Relaxed structures: Ag(001) on Si-ended Ti3SiC2(0001) (312 MAX structure)

The metal film is strained to fit the substrate, and the learned potential PET-MAD placed it. DFT then relaxed the substrate's upper half and the film's two nearest planes, with the rest of the film rigid.

The substrate's slab alone (48 C, 24 Si and 72 Ti atoms), relaxed in r2SCAN+rVV10:
144
Lattice="-4.5923 -7.9541 0 10.7154 -2.6514 0 0 0 34.9744" pbc="T T F"
Ti 0.001 -8.837 5.5
Ti 3.063 -8.837 5.5
Ti 6.124 -8.837 5.5
Ti -1.53 -6.186 5.5
Ti 1.532 -6.186 5.5
Ti 4.593 -6.186 5.5
Ti 7.655 -6.186 5.5
Ti 0.001 -3.534 5.5
Ti 3.063 -3.534 5.5
Ti 6.124 -3.534 5.5
Ti 9.186 -3.534 5.5
Ti 1.532 -0.883 5.5
C 4.593 -9.721 6.531
C -3.061 -7.069 6.531
C 0.001 -7.069 6.531
C 3.062 -7.069 6.531
C 6.124 -7.069 6.531
C -1.53 -4.418 6.531
C 1.532 -4.418 6.531
C 4.593 -4.418 6.531
C 7.655 -4.418 6.531
C 0.001 -1.767 6.531
C 3.062 -1.767 6.531
C 6.124 -1.767 6.531
Ti -1.53 -7.953 7.865
Ti 1.532 -7.953 7.865
Ti 4.593 -7.953 7.865
Ti -3.061 -5.302 7.865
Ti 0.001 -5.302 7.865
Ti 3.062 -5.302 7.865
Ti 6.124 -5.302 7.865
Ti -1.53 -2.651 7.865
Ti 1.532 -2.651 7.865
Ti 4.593 -2.651 7.865
Ti 7.655 -2.651 7.865
Ti 0.001 0.001 7.865
C 0 -8.837 9.128
C 3.062 -8.837 9.128
C 6.123 -8.837 9.128
C -1.53 -6.186 9.128
C 1.531 -6.186 9.128
C 4.593 -6.186 9.128
C 7.654 -6.186 9.128
C 0 -3.534 9.128
C 3.062 -3.534 9.128
C 6.124 -3.534 9.128
C 9.185 -3.534 9.128
C 1.531 -0.883 9.128
Ti 4.592 -9.721 10.231
Ti -3.061 -7.07 10.231
Ti 0 -7.07 10.231
Ti 3.062 -7.07 10.231
Ti 6.123 -7.07 10.231
Ti -1.531 -4.418 10.231
Ti 1.531 -4.418 10.231
Ti 4.592 -4.418 10.231
Ti 7.654 -4.418 10.231
Ti 0 -1.767 10.231
Ti 3.062 -1.767 10.231
Ti 6.123 -1.767 10.231
Si -1.531 -7.954 12.272
Si 1.531 -7.954 12.272
Si 4.592 -7.954 12.272
Si -3.061 -5.303 12.272
Si 0 -5.303 12.272
Si 3.062 -5.303 12.272
Si 6.123 -5.303 12.272
Si -1.531 -2.651 12.272
Si 1.531 -2.651 12.272
Si 4.592 -2.651 12.272
Si 7.654 -2.651 12.272
Si 0 0 12.272
Ti 4.59 -9.726 14.297
Ti -3.057 -7.072 14.302
Ti 0.003 -7.071 14.304
Ti 3.057 -7.068 14.3
Ti 6.128 -7.067 14.291
Ti -1.524 -4.418 14.3
Ti 1.528 -4.419 14.306
Ti 4.592 -4.418 14.3
Ti 7.659 -4.42 14.303
Ti 0.002 -1.771 14.306
Ti 3.064 -1.766 14.301
Ti 6.122 -1.769 14.299
C -0.001 -8.837 15.411
C 3.06 -8.84 15.408
C 6.124 -8.839 15.396
C -1.523 -6.187 15.411
C 1.527 -6.189 15.416
C 4.593 -6.183 15.399
C 7.657 -6.182 15.406
C 0.004 -3.535 15.423
C 3.059 -3.533 15.408
C 6.125 -3.534 15.407
C 9.183 -3.541 15.414
C 1.535 -0.884 15.411
Ti 4.589 -7.949 16.643
Ti -1.52 -7.956 16.694
Ti 1.524 -7.956 16.688
Ti -3.052 -5.294 16.668
Ti 0.006 -5.313 16.698
Ti 3.055 -5.292 16.689
Ti 6.13 -5.299 16.682
Ti 4.588 -2.651 16.689
Ti 7.651 -2.671 16.689
Ti 10.709 -2.654 16.677
Ti -1.531 -2.65 16.701
Ti 1.535 -2.644 16.682
C 3.037 -7.06 17.95
C 6.134 -7.046 17.912
C 4.585 -4.421 17.949
C 6.117 -1.792 17.948
C 4.59 -9.749 17.962
C -3.06 -7.069 17.956
C -1.532 -4.436 17.958
C 1.54 -4.436 18.005
C -0.016 -1.75 17.975
C 3.065 -1.749 17.959
C 0.026 -7.071 18.069
C 7.67 -4.419 18.065
Ti 3.074 -8.838 18.991
Ti 6.108 -8.798 18.988
Ti 4.59 -6.212 18.992
Ti 0.008 -3.531 19.034
Ti 1.509 -0.867 19.041
Ti 0.03 -8.884 19.102
Ti -1.564 -6.181 19.073
Ti 1.573 -6.188 19.147
Ti 7.667 -6.226 19.099
Ti 6.075 -3.551 19.085
Ti 3.054 -3.494 19.095
Ti 9.211 -3.522 19.156
Si 4.599 -8.103 21.083
Si 1.401 -2.677 21.062
Si 6.772 -2.148 21.146
Si 7.439 -8.051 21.163
Si 5.938 -6.13 21.198
Si -0.99 -4.824 21.169
Si 4.515 -2.704 21.195
Si 2.954 -0.927 21.211
Si 6.111 -9.999 21.347
Si 2.255 -7.773 21.296
Si 3.759 -4.934 21.284
Si -0.93 -2.514 21.353

The substrate's slab alone (48 C, 24 Si and 72 Ti atoms), relaxed in r2SCAN+rVV10:
144
Lattice="-4.5923 -7.9541 0 10.7154 -2.6514 0 0 0 34.9744" pbc="T T F"
Ti 0.001 -8.837 5.5
Ti 3.063 -8.837 5.5
Ti 6.124 -8.837 5.5
Ti -1.53 -6.186 5.5
Ti 1.532 -6.186 5.5
Ti 4.593 -6.186 5.5
Ti 7.655 -6.186 5.5
Ti 0.001 -3.534 5.5
Ti 3.063 -3.534 5.5
Ti 6.124 -3.534 5.5
Ti 9.186 -3.534 5.5
Ti 1.532 -0.883 5.5
C 4.593 -9.721 6.531
C -3.061 -7.069 6.531
C 0.001 -7.069 6.531
C 3.062 -7.069 6.531
C 6.124 -7.069 6.531
C -1.53 -4.418 6.531
C 1.532 -4.418 6.531
C 4.593 -4.418 6.531
C 7.655 -4.418 6.531
C 0.001 -1.767 6.531
C 3.062 -1.767 6.531
C 6.124 -1.767 6.531
Ti -1.53 -7.953 7.865
Ti 1.532 -7.953 7.865
Ti 4.593 -7.953 7.865
Ti -3.061 -5.302 7.865
Ti 0.001 -5.302 7.865
Ti 3.062 -5.302 7.865
Ti 6.124 -5.302 7.865
Ti -1.53 -2.651 7.865
Ti 1.532 -2.651 7.865
Ti 4.593 -2.651 7.865
Ti 7.655 -2.651 7.865
Ti 0.001 0.001 7.865
C 0 -8.837 9.128
C 3.062 -8.837 9.128
C 6.123 -8.837 9.128
C -1.53 -6.186 9.128
C 1.531 -6.186 9.128
C 4.593 -6.186 9.128
C 7.654 -6.186 9.128
C 0 -3.534 9.128
C 3.062 -3.534 9.128
C 6.124 -3.534 9.128
C 9.185 -3.534 9.128
C 1.531 -0.883 9.128
Ti 4.592 -9.721 10.231
Ti -3.061 -7.07 10.231
Ti 0 -7.07 10.231
Ti 3.062 -7.07 10.231
Ti 6.123 -7.07 10.231
Ti -1.531 -4.418 10.231
Ti 1.531 -4.418 10.231
Ti 4.592 -4.418 10.231
Ti 7.654 -4.418 10.231
Ti 0 -1.767 10.231
Ti 3.062 -1.767 10.231
Ti 6.123 -1.767 10.231
Si -1.531 -7.954 12.272
Si 1.531 -7.954 12.272
Si 4.592 -7.954 12.272
Si -3.061 -5.303 12.272
Si 0 -5.303 12.272
Si 3.062 -5.303 12.272
Si 6.123 -5.303 12.272
Si -1.531 -2.651 12.272
Si 1.531 -2.651 12.272
Si 4.592 -2.651 12.272
Si 7.654 -2.651 12.272
Si 0 0 12.272
Ti 4.592 -9.722 14.297
Ti -3.061 -7.07 14.297
Ti 0 -7.07 14.297
Ti 3.062 -7.07 14.297
Ti 6.123 -7.07 14.297
Ti -1.531 -4.419 14.297
Ti 1.531 -4.419 14.297
Ti 4.592 -4.419 14.297
Ti 7.654 -4.419 14.297
Ti 0 -1.768 14.297
Ti 3.062 -1.768 14.297
Ti 6.123 -1.768 14.297
C 0 -8.838 15.407
C 3.061 -8.838 15.407
C 6.123 -8.838 15.407
C -1.531 -6.186 15.407
C 1.531 -6.186 15.407
C 4.592 -6.186 15.407
C 7.654 -6.186 15.407
C 0 -3.535 15.407
C 3.061 -3.535 15.407
C 6.123 -3.535 15.407
C 9.184 -3.535 15.407
C 1.531 -0.884 15.407
Ti -1.531 -7.954 16.686
Ti 1.531 -7.954 16.686
Ti 4.592 -7.954 16.686
Ti -3.061 -5.303 16.686
Ti 0 -5.303 16.686
Ti 3.062 -5.303 16.686
Ti 6.123 -5.303 16.686
Ti -1.531 -2.651 16.686
Ti 1.531 -2.651 16.686
Ti 4.592 -2.651 16.686
Ti 7.654 -2.651 16.686
Ti 0 0 16.686
C 4.592 -9.721 17.97
C -3.062 -7.07 17.97
C 0 -7.07 17.97
C 3.062 -7.07 17.97
C 6.123 -7.07 17.97
C -1.531 -4.419 17.97
C 1.531 -4.419 17.97
C 4.592 -4.419 17.97
C 7.654 -4.419 17.97
C 0 -1.767 17.97
C 3.062 -1.767 17.97
C 6.123 -1.767 17.97
Ti 0 -8.838 19.074
Ti 3.061 -8.838 19.074
Ti 6.123 -8.838 19.074
Ti -1.531 -6.186 19.074
Ti 1.531 -6.186 19.074
Ti 4.592 -6.186 19.074
Ti 7.654 -6.186 19.074
Ti 0 -3.535 19.074
Ti 3.061 -3.535 19.074
Ti 6.123 -3.535 19.074
Ti 9.184 -3.535 19.074
Ti 1.53 -0.884 19.074
Si 6.121 -10.604 21.218
Si -1.532 -7.952 21.218
Si 1.529 -7.952 21.218
Si 4.591 -7.952 21.218
Si 7.652 -7.952 21.218
Si -0.002 -5.301 21.218
Si 3.06 -5.301 21.218
Si 6.121 -5.301 21.218
Si 9.183 -5.301 21.218
Si 1.529 -2.65 21.218
Si 4.591 -2.65 21.218
Si 7.652 -2.65 21.218

The strained film alone (44 Ag atoms), relaxed in r2SCAN+rVV10:
44
Lattice="-4.5923 -7.9541 0 10.7154 -2.6514 0 0 0 34.9744" pbc="T T F"
Ag 3.992 -8.425 23.725
Ag -0.322 -8.184 23.725
Ag 6.218 -6.496 23.725
Ag 1.904 -6.255 23.725
Ag -2.41 -6.014 23.725
Ag 8.445 -4.568 23.725
Ag 4.131 -4.327 23.725
Ag -0.183 -4.086 23.725
Ag 10.671 -2.64 23.725
Ag 6.357 -2.399 23.725
Ag 2.043 -2.158 23.725
Ag 6.149 -8.545 25.634
Ag 1.835 -8.304 25.634
Ag -2.479 -8.063 25.634
Ag 8.376 -6.616 25.634
Ag 4.062 -6.375 25.634
Ag -0.252 -6.134 25.634
Ag 6.289 -4.447 25.634
Ag 1.975 -4.206 25.634
Ag 8.515 -2.519 25.634
Ag 4.201 -2.278 25.634
Ag -0.113 -2.037 25.634
Ag 6.082 -10.591 27.593
Ag 3.995 -8.422 27.593
Ag -0.319 -8.181 27.593
Ag 6.222 -6.494 27.593
Ag 1.908 -6.253 27.593
Ag -2.406 -6.012 27.593
Ag 8.448 -4.565 27.593
Ag 4.134 -4.324 27.593
Ag -0.18 -4.083 27.593
Ag 6.361 -2.396 27.593
Ag 2.047 -2.155 27.593
Ag 6.152 -8.542 29.631
Ag 1.838 -8.301 29.631
Ag -2.476 -8.06 29.631
Ag 8.379 -6.614 29.631
Ag 4.065 -6.373 29.631
Ag -0.249 -6.132 29.631
Ag 6.291 -4.445 29.631
Ag 1.977 -4.204 29.631
Ag 8.518 -2.517 29.631
Ag 4.204 -2.276 29.631
Ag -0.11 -2.035 29.631
